Relaxed structures from a DFT study of gaseous IrCp(PH3); name: (cyclopentadienyl)(phosphine)iridium

They can include metastable forms and fragments. An ion may have rearranged or come apart. Learned potentials proposed many of the starting structures.

The neutral form of IrCp(PH3) (5 C, 8 H, 1 Ir and 1 P atoms, triplet), relaxed in ωB97X-D3(BJ):
15
pbc="F F F"
Ir -0.822 -0.21 0.128
C 0.997 -1.258 0.93
C 1.433 -0.416 -0.138
C 1.144 0.94 0.22
C 0.53 0.937 1.509
C 0.431 -0.425 1.952
H 1.098 -2.342 0.969
H 1.912 -0.748 -1.058
H 1.366 1.823 -0.379
H 0.212 1.817 2.067
H 0.05 -0.76 2.916
P -1.855 0.084 -1.809
H -2.921 1.006 -1.936
H -1.083 0.544 -2.899
H -2.49 -0.993 -2.473

The cation of IrCp(PH3) (5 C, 8 H, 1 Ir and 1 P atoms, charge +1, doublet), relaxed in ωB97X-D3(BJ):
15
pbc="F F F"
Ir -0.593 -0.66 -0.097
C 1.272 0.344 -0.13
C 0.358 1.019 0.8
C 0.107 0.128 1.883
C 0.787 -1.099 1.595
C 1.57 -0.945 0.408
H 1.712 0.786 -1.024
H 0 2.044 0.712
H -0.538 0.321 2.74
H 0.749 -1.999 2.211
H 2.223 -1.694 -0.039
P -1.693 0.235 -1.889
H -1.197 1.481 -2.311
H -1.692 -0.481 -3.101
H -3.065 0.521 -1.759

The anion of IrCp(PH3) (5 C, 8 H, 1 Ir and 1 P atoms, charge -1, doublet), relaxed in ωB97X-D3(BJ):
15
pbc="F F F"
Ir -0.675 -0.253 -0.118
C 0.374 0.793 1.675
C 0.452 -0.631 1.833
C 1.259 -1.178 0.779
C 1.607 -0.096 -0.086
C 1.061 1.117 0.465
H -0.114 1.492 2.353
H 0.024 -1.2 2.66
H 1.553 -2.221 0.665
H 2.222 -0.166 -0.983
H 1.191 2.118 0.052
P -1.889 -0.004 -1.851
H -2.325 1.268 -2.369
H -1.54 -0.466 -3.17
H -3.201 -0.573 -1.906
